Relaxed structures: C2/m AlWO4(20-1) on P-4m2 AlInAs2(100) [zincblende (110)]

2 cells of AlWO4(20-1) on 3 of AlInAs2(100), with [010] along [001]; the film is strained by +3.3% and −1.4% in the plane and −1.0% along its normal. The learned potential PET-MAD placed the film on the substrate, for up to three pairs of terminations. DFT then relaxed up to 6 Å on each side of the interface, with the rest of the substrate held and the rest of the film rigid, and the same atoms of each slab alone.

The interface (46 Al, 36 As, 18 In, 112 O and 28 W atoms), relaxed in r2SCAN+rVV10:
240
Lattice="0 5.8982 0 -12.4194 0 0 0 0 60.48" pbc="T T F"
As -10.351 4.077 6.822
As -6.212 4.077 6.822
As -2.072 4.077 6.822
In -8.281 5.458 7.477
In -4.142 5.458 7.477
In -0.002 5.458 7.477
Al -10.348 2.947 9.004
Al -6.208 2.947 9.004
Al -2.068 2.947 9.004
As -8.278 1.599 9.068
As -4.139 1.599 9.068
As 0.001 1.599 9.068
As -10.346 4.267 11.126
As -6.206 4.267 11.126
As -2.066 4.267 11.126
In -12.415 5.884 11.164
In -8.275 5.884 11.164
In -4.136 5.884 11.164
As -8.28 1.601 13.209
As -4.14 1.601 13.209
As 0 1.601 13.209
Al -10.35 2.949 13.209
Al -6.21 2.949 13.209
Al -2.07 2.949 13.209
In -8.28 0 15.279
In -4.14 0 15.279
In 0 0 15.279
As -10.35 4.297 15.279
As -6.21 4.297 15.279
As -2.07 4.297 15.279
As -8.28 1.601 17.349
As -4.14 1.601 17.349
As 0 1.601 17.349
Al -10.35 2.949 17.349
Al -6.21 2.949 17.349
Al -2.07 2.949 17.349
In -8.28 0 19.419
In -4.14 0 19.419
In 0 0 19.419
As -10.35 4.297 19.419
As -6.21 4.297 19.419
As -2.07 4.297 19.419
As -8.28 1.601 21.489
As -4.14 1.601 21.489
As 0 1.601 21.489
Al -10.35 2.949 21.489
Al -6.21 2.949 21.489
Al -2.07 2.949 21.489
In -8.28 0 23.559
In -4.14 0 23.559
In 0 0 23.559
As -10.35 4.297 23.559
As -6.21 4.297 23.559
As -2.07 4.297 23.559
Al -2.119 2.882 25.546
As -12.401 1.636 25.637
As -4.197 1.583 25.634
Al -10.266 2.912 25.602
As -8.23 1.557 25.677
Al -6.234 3.02 25.69
In -12.335 5.65 27.447
As -2.101 4.33 27.504
As -10.197 4.304 27.619
In -4.201 0.011 27.752
As -6.263 4.307 27.843
In -8.263 0.179 27.945
Al -1.962 2.574 29.112
As -12.265 1.399 29.481
Al -10.601 3.155 29.721
As -3.911 1.536 29.814
Al -6.129 2.809 29.9
As -8.511 1.778 30.028
O -11.782 3.896 30.938
O -12.08 0.998 31.288
O -6.005 1.039 31.259
O -5.904 3.809 31.395
O -1.623 2.505 32.372
O -1.614 5.35 32.388
W -12.054 5.177 32.549
O -10.118 5.349 32.504
O -3.983 5.394 32.529
Al -9.009 0.989 32.566
O -10.131 2.527 32.565
W -12.068 2.682 32.599
O -7.766 5.367 32.612
O -3.979 2.428 32.668
Al -2.791 3.926 32.688
W -5.879 5.538 32.666
Al -2.693 0.97 32.773
W -5.876 2.267 32.785
O -7.755 2.483 32.787
Al -8.946 3.938 32.934
O -12.146 0.973 33.873
O -5.857 3.949 33.971
O -12.106 3.949 34.114
O -5.84 0.896 34.187
O -9.012 0.96 34.454
O -2.766 3.931 34.472
O -2.737 0.959 34.626
O -8.983 3.936 34.711
Al -12.132 0.971 35.74
Al -5.918 3.923 35.822
W -8.99 2.3 35.944
O -10.87 2.423 35.903
O -7.101 2.416 35.91
O -4.653 2.461 35.919
O -0.893 2.472 35.903
W -2.768 2.582 35.941
W -2.767 5.257 35.943
O -10.873 5.424 35.917
O -7.106 5.415 35.938
O -0.892 5.374 35.923
W -8.991 5.545 35.945
Al -12.051 3.926 36.019
O -4.646 5.366 35.954
Al -5.842 0.958 36.067
O -2.8 0.975 37.198
O -9.009 3.924 37.198
O -8.948 0.967 37.405
O -2.738 3.916 37.405
O -12.12 0.974 37.701
O -5.911 3.923 37.701
O -5.864 0.968 37.906
O -12.074 3.917 37.906
Al -2.828 0.976 39.059
Al -9.038 3.925 39.059
W -12.095 2.303 39.176
O -10.209 2.411 39.17
O -1.55 2.413 39.183
O -7.77 2.489 39.178
O -4.005 2.482 39.166
W -5.883 2.58 39.172
W -5.885 5.252 39.176
O -10.215 5.431 39.166
O -7.76 5.362 39.183
O -4 5.36 39.17
O -1.56 5.438 39.178
W -12.093 5.529 39.172
Al -8.94 0.972 39.289
Al -2.73 3.921 39.289
O -5.908 0.975 40.441
O -12.118 3.924 40.441
O -12.056 0.967 40.648
O -5.846 3.916 40.648
O -2.809 0.974 40.944
O -9.019 3.923 40.944
O -8.973 0.968 41.15
O -2.763 3.917 41.15
Al -5.936 0.976 42.302
Al -12.146 3.925 42.302
W -2.784 2.303 42.42
O -4.658 2.413 42.426
O -0.898 2.411 42.413
O -10.878 2.489 42.422
O -7.114 2.482 42.409
W -8.991 2.58 42.415
W -8.994 5.252 42.42
O -10.868 5.362 42.426
O -7.108 5.36 42.413
O -4.669 5.438 42.422
O -0.904 5.431 42.409
W -2.782 5.529 42.415
Al -12.048 0.972 42.533
Al -5.838 3.921 42.533
O -9.016 0.975 43.685
O -2.807 3.924 43.685
O -2.745 0.967 43.892
O -8.955 3.916 43.892
O -5.918 0.974 44.188
O -12.127 3.923 44.188
O -12.081 0.968 44.393
O -5.871 3.917 44.393
Al -9.045 0.976 45.546
Al -2.835 3.925 45.546
W -5.892 2.303 45.663
O -7.766 2.413 45.67
O -4.007 2.411 45.657
O -10.222 2.482 45.653
O -1.567 2.489 45.665
W -12.1 2.58 45.659
W -12.102 5.252 45.663
O -10.216 5.36 45.657
O -7.777 5.438 45.665
O -4.012 5.431 45.653
O -1.557 5.362 45.67
W -5.89 5.529 45.659
Al -2.737 0.972 45.776
Al -8.947 3.921 45.776
O -12.124 0.975 46.928
O -5.915 3.924 46.928
O -5.854 0.967 47.135
O -12.063 3.916 47.135
O -9.026 0.974 47.431
O -2.816 3.923 47.431
O -2.77 0.968 47.637
O -8.979 3.917 47.637
Al -12.152 0.973 48.827
Al -5.943 3.922 48.827
W -8.999 2.303 48.882
W -2.79 2.589 48.878
W -2.789 5.252 48.882
W -9 5.538 48.878
O -10.886 2.4 48.962
O -7.112 2.417 48.95
O -4.676 2.492 48.957
O -0.903 2.477 48.95
O -4.676 5.349 48.962
O -10.886 5.441 48.957
O -7.112 5.426 48.95
O -0.902 5.366 48.95
Al -5.845 0.972 49.05
Al -12.054 3.921 49.05
O -2.815 0.972 50.165
O -9.025 3.922 50.165
O -8.971 0.97 50.354
O -2.761 3.919 50.354
O -12.14 0.971 50.841
O -5.93 3.92 50.841
O -5.879 0.975 50.948
O -12.088 3.924 50.948
Al -2.847 0.972 51.937
Al -9.057 3.921 51.937
Al -8.984 0.971 52.114
Al -2.774 3.92 52.114
W -12.123 2.337 52.301
O -10.178 2.426 52.307
O -1.643 2.406 52.318
O -7.856 2.484 52.323
W -5.915 2.538 52.289
O -3.966 2.463 52.314
W -5.913 5.286 52.301
O -10.176 5.413 52.314
O -7.853 5.355 52.318
O -3.968 5.375 52.307
O -1.646 5.433 52.323
W -12.125 5.487 52.289
O -5.943 0.967 53.38
O -12.153 3.916 53.38
O -12.058 0.969 53.65
O -5.848 3.918 53.65

The strained slab of C2/m AlWO4(20-1) alone (28 Al, 112 O and 28 W atoms), relaxed in r2SCAN+rVV10:
168
Lattice="0 5.8982 0 -12.4194 0 0 0 0 35.84" pbc="T T F"
O -6.107 0.974 6.699
O -12.318 3.923 6.699
O -11.915 0.974 6.95
O -5.704 3.923 6.95
O -3.848 2.402 8.02
O -10.059 2.495 8.019
O -10.059 5.351 8.02
O -3.848 5.444 8.019
W -5.767 2.324 8.058
O -7.735 2.441 8.102
O -1.526 2.455 8.101
W -11.978 2.573 8.058
W -11.978 5.273 8.058
O -7.735 5.404 8.101
O -1.526 5.39 8.101
W -5.767 5.522 8.058
Al -8.905 0.974 8.217
Al -2.695 3.923 8.218
Al -2.623 0.974 8.411
Al -8.832 3.923 8.411
O -12.07 0.974 9.414
O -5.861 3.923 9.414
O -5.832 0.974 9.543
O -12.042 3.923 9.543
O -9.004 0.974 9.996
O -2.795 3.923 9.996
O -2.743 0.973 10.2
O -8.952 3.922 10.2
Al -12.115 0.974 11.269
Al -5.906 3.923 11.269
O -10.854 2.43 11.418
O -7.09 2.417 11.403
O -4.646 2.468 11.417
O -0.88 2.48 11.399
O -10.855 5.417 11.417
O -7.09 5.429 11.399
O -4.644 5.379 11.418
O -0.881 5.366 11.403
Al -5.832 0.973 11.492
W -8.973 2.308 11.462
W -2.763 2.586 11.46
Al -12.042 3.922 11.492
W -2.763 5.257 11.462
W -8.973 5.535 11.46
O -2.785 0.977 12.701
O -8.995 3.926 12.701
O -8.934 0.969 12.907
O -2.724 3.918 12.907
O -12.106 0.976 13.203
O -5.897 3.925 13.203
O -5.85 0.97 13.409
O -12.06 3.919 13.409
Al -2.814 0.978 14.562
Al -9.024 3.927 14.562
W -12.081 2.305 14.679
O -10.195 2.413 14.672
O -1.536 2.415 14.685
O -7.756 2.49 14.681
O -3.991 2.483 14.668
W -5.869 2.582 14.674
W -5.871 5.254 14.679
O -10.201 5.433 14.668
O -7.746 5.364 14.685
O -3.986 5.362 14.672
O -1.546 5.439 14.681
W -12.079 5.531 14.674
Al -8.925 0.974 14.792
Al -2.716 3.923 14.792
O -5.894 0.977 15.944
O -12.104 3.926 15.944
O -12.042 0.969 16.151
O -5.832 3.918 16.151
O -2.795 0.976 16.447
O -9.005 3.925 16.447
O -8.959 0.97 16.652
O -2.749 3.919 16.652
Al -5.922 0.978 17.805
Al -12.132 3.927 17.805
W -2.77 2.305 17.922
O -4.644 2.415 17.929
O -0.884 2.413 17.916
O -10.864 2.49 17.924
O -7.099 2.483 17.912
W -8.977 2.582 17.918
W -8.979 5.254 17.922
O -10.854 5.364 17.929
O -7.094 5.362 17.916
O -4.654 5.439 17.924
O -0.89 5.433 17.912
W -2.768 5.531 17.918
Al -12.034 0.974 18.035
Al -5.824 3.923 18.035
O -9.002 0.977 19.187
O -2.792 3.926 19.187
O -2.731 0.969 19.394
O -8.941 3.918 19.394
O -5.904 0.976 19.69
O -12.113 3.925 19.69
O -12.067 0.97 19.896
O -5.857 3.919 19.896
Al -9.031 0.978 21.048
Al -2.821 3.927 21.048
W -5.878 2.305 21.166
O -7.752 2.415 21.172
O -3.993 2.413 21.159
O -10.208 2.483 21.155
O -1.553 2.49 21.168
W -12.085 2.582 21.161
W -12.088 5.254 21.166
O -10.202 5.362 21.159
O -7.763 5.439 21.168
O -3.998 5.433 21.155
O -1.543 5.364 21.172
W -5.876 5.531 21.161
Al -2.723 0.974 21.279
Al -8.932 3.923 21.279
O -12.11 0.977 22.431
O -5.901 3.926 22.431
O -5.839 0.969 22.637
O -12.049 3.918 22.637
O -9.012 0.976 22.934
O -2.802 3.925 22.934
O -2.756 0.97 23.139
O -8.965 3.919 23.139
Al -12.138 0.975 24.33
Al -5.929 3.924 24.33
W -8.985 2.305 24.384
W -2.776 2.591 24.381
W -2.775 5.254 24.384
W -8.986 5.54 24.381
O -10.872 2.402 24.464
O -7.098 2.419 24.453
O -4.662 2.494 24.459
O -0.889 2.478 24.453
O -10.872 5.443 24.459
O -7.098 5.427 24.453
O -4.662 5.351 24.464
O -0.888 5.368 24.453
Al -5.831 0.974 24.553
Al -12.04 3.923 24.553
O -2.801 0.974 25.668
O -9.011 3.923 25.668
O -8.957 0.972 25.857
O -2.747 3.921 25.857
O -12.126 0.973 26.344
O -5.916 3.922 26.344
O -5.865 0.977 26.451
O -12.074 3.926 26.451
Al -2.833 0.974 27.439
Al -9.043 3.923 27.439
Al -8.97 0.973 27.616
Al -2.76 3.922 27.616
W -12.109 2.338 27.804
O -10.164 2.428 27.809
O -1.629 2.408 27.82
O -7.842 2.486 27.826
W -5.901 2.539 27.792
O -3.952 2.465 27.817
W -5.899 5.288 27.804
O -10.162 5.414 27.817
O -7.838 5.357 27.82
O -3.954 5.377 27.809
O -1.632 5.435 27.826
W -12.111 5.489 27.792
O -5.929 0.969 28.883
O -12.139 3.918 28.883
O -12.043 0.971 29.152
O -5.834 3.92 29.152

The interface (46 Al, 36 As, 18 In, 112 O and 28 W atoms), relaxed in r2SCAN+rVV10:
240
Lattice="0 5.8982 0 -12.4194 0 0 0 0 60.48" pbc="T T F"
As -8.284 1.471 6.637
As -4.144 1.471 6.637
As -0.004 1.471 6.637
Al -10.353 2.555 7.38
Al -6.213 2.555 7.38
Al -2.074 2.555 7.38
In -12.418 0.035 8.869
In -8.278 0.035 8.869
In -4.138 0.035 8.869
As -10.349 4.321 9.048
As -6.209 4.321 9.048
As -2.07 4.321 9.048
As -8.28 1.577 11.035
As -4.14 1.577 11.035
As 0 1.577 11.035
Al -10.35 2.933 11.09
Al -6.21 2.933 11.09
Al -2.07 2.933 11.09
In -8.28 0 13.133
In -4.14 0 13.133
In 0 0 13.133
As -10.35 4.297 13.133
As -6.21 4.297 13.133
As -2.07 4.297 13.133
As -8.28 1.601 15.203
As -4.14 1.601 15.203
As 0 1.601 15.203
Al -10.35 2.949 15.203
Al -6.21 2.949 15.203
Al -2.07 2.949 15.203
In -8.28 0 17.273
In -4.14 0 17.273
In 0 0 17.273
As -10.35 4.297 17.273
As -6.21 4.297 17.273
As -2.07 4.297 17.273
As -8.28 1.601 19.342
As -4.14 1.601 19.342
As 0 1.601 19.342
Al -10.35 2.949 19.342
Al -6.21 2.949 19.342
Al -2.07 2.949 19.342
In -8.28 0 21.412
In -4.14 0 21.412
In 0 0 21.412
As -10.35 4.297 21.412
As -6.21 4.297 21.412
As -2.07 4.297 21.412
As -8.28 1.601 23.482
As -4.14 1.601 23.482
As 0 1.601 23.482
Al -10.35 2.949 23.482
Al -6.21 2.949 23.482
Al -2.07 2.949 23.482
As -10.357 4.354 25.473
As -6.078 4.351 25.477
In -8.217 5.84 25.467
In -4.002 0.068 25.602
In -0.017 0.054 25.61
As -2.013 4.258 25.646
As -8.179 1.735 27.393
Al -10.306 2.976 27.493
Al -6.069 3.002 27.522
As -12.345 1.632 27.74
As -4.002 1.642 27.73
Al -1.947 3.053 27.869
In -8.014 5.642 28.928
As -10.043 4.221 29.519
In -4.097 5.637 29.538
As -6.178 4.09 29.667
In -12.086 5.774 29.682
As -1.868 4.3 30.072
O -4.756 0.601 31.509
O -11.324 3.559 31.523
O -11.141 0.594 31.719
O -4.713 3.563 31.869
O -9.119 2.119 32.8
O -9.123 5.004 32.831
O -6.767 2.058 32.872
O -0.575 2.098 32.948
W -11.057 2.235 32.932
Al -1.778 3.579 32.936
O -6.766 5.079 32.904
Al -7.991 0.616 33.042
W -4.825 1.966 32.957
O -2.911 2.023 32.958
W -11.06 4.874 32.96
O -0.564 5.045 33.001
O -2.921 5.133 33.017
W -4.824 5.16 33.006
Al -7.905 3.565 33.178
Al -1.675 0.63 33.289
O -11.055 0.615 34.257
O -4.881 3.556 34.297
O -11.028 3.539 34.443
O -4.843 0.641 34.456
O -7.997 0.625 34.822
O -1.784 3.566 34.813
O -7.944 3.564 34.996
O -1.724 0.627 35.067
Al -11.104 0.619 36.118
Al -4.891 3.569 36.148
O -12.284 5.013 36.249
O -6.081 5.072 36.249
W -7.96 1.956 36.293
O -12.284 2.121 36.254
O -9.839 2.071 36.27
O -6.083 2.069 36.264
O -3.632 2.121 36.278
W -1.748 2.242 36.293
W -1.748 4.9 36.294
O -3.633 5.022 36.268
O -9.84 5.061 36.26
W -7.96 5.183 36.291
Al -4.81 0.624 36.361
Al -11.029 3.564 36.359
O -1.775 0.625 37.542
O -7.985 3.574 37.542
O -7.924 0.616 37.748
O -1.714 3.565 37.748
O -11.096 0.623 38.045
O -4.886 3.572 38.045
O -4.84 0.617 38.25
O -11.05 3.566 38.25
Al -1.804 0.625 39.403
Al -8.014 3.574 39.403
W -11.071 1.952 39.52
O -9.185 2.06 39.513
O -6.746 2.138 39.522
O -2.981 2.131 39.509
O -0.526 2.062 39.527
W -4.859 2.229 39.515
W -4.861 4.902 39.52
O -6.736 5.011 39.527
O -2.975 5.009 39.513
O -9.191 5.08 39.509
O -0.536 5.087 39.522
W -11.069 5.178 39.515
Al -7.915 0.621 39.633
Al -1.706 3.57 39.633
O -4.884 0.625 40.785
O -11.094 3.574 40.785
O -11.032 0.616 40.992
O -4.822 3.565 40.992
O -1.785 0.623 41.288
O -7.995 3.572 41.288
O -7.949 0.617 41.493
O -1.739 3.566 41.493
Al -4.912 0.625 42.646
Al -11.122 3.574 42.646
W -1.76 1.952 42.763
O -12.294 2.06 42.757
O -9.854 2.138 42.765
O -6.09 2.131 42.753
O -3.634 2.062 42.77
W -7.967 2.229 42.759
W -7.97 4.902 42.763
O -9.844 5.011 42.77
O -6.084 5.009 42.757
O -12.299 5.08 42.753
O -3.644 5.087 42.765
W -1.758 5.178 42.759
Al -11.024 0.621 42.876
Al -4.814 3.57 42.876
O -7.992 0.625 44.029
O -1.782 3.574 44.029
O -1.721 0.616 44.235
O -7.931 3.565 44.235
O -4.894 0.623 44.531
O -11.103 3.572 44.531
O -11.057 0.617 44.737
O -4.847 3.566 44.737
Al -8.021 0.625 45.89
Al -1.811 3.574 45.89
W -4.868 1.952 46.007
O -9.198 2.131 45.996
O -6.742 2.062 46.014
O -2.982 2.06 46
O -0.543 2.138 46.009
W -11.075 2.229 46.002
W -11.078 4.902 46.007
O -9.192 5.009 46
O -0.533 5.011 46.014
O -6.753 5.087 46.009
O -2.988 5.08 45.996
W -4.866 5.178 46.002
Al -1.713 0.621 46.12
Al -7.922 3.57 46.12
O -11.1 0.625 47.272
O -4.891 3.574 47.272
O -4.829 0.616 47.479
O -11.039 3.565 47.479
O -8.002 0.623 47.775
O -1.792 3.572 47.775
O -1.746 0.617 47.98
O -7.955 3.566 47.98
Al -11.128 0.622 49.171
W -7.975 1.952 49.226
W -1.766 2.238 49.222
Al -4.919 3.571 49.171
W -1.765 4.901 49.226
W -7.975 5.187 49.222
O -9.862 2.049 49.305
O -12.298 2.126 49.294
O -6.088 2.067 49.294
O -3.652 2.142 49.301
O -12.297 5.016 49.294
O -3.652 4.998 49.305
O -9.862 5.091 49.301
O -6.088 5.075 49.294
Al -4.821 0.621 49.394
Al -11.03 3.57 49.394
O -1.791 0.622 50.509
O -8.001 3.571 50.509
O -7.947 0.619 50.698
O -1.737 3.568 50.698
O -11.116 0.62 51.185
O -4.906 3.569 51.185
O -4.855 0.624 51.292
O -11.064 3.573 51.292
Al -1.823 0.621 52.28
Al -8.033 3.57 52.28
Al -7.96 0.62 52.457
Al -1.75 3.57 52.457
W -11.099 1.986 52.645
W -4.891 2.187 52.633
W -4.889 4.935 52.645
W -11.101 5.136 52.633
O -9.154 2.076 52.65
O -6.832 2.133 52.667
O -2.942 2.113 52.658
O -0.619 2.055 52.662
O -6.829 5.005 52.662
O -2.944 5.025 52.65
O -9.152 5.062 52.658
O -0.622 5.082 52.667
O -4.919 0.616 53.724
O -11.129 3.565 53.724
O -11.034 0.618 53.994
O -4.824 3.567 53.994
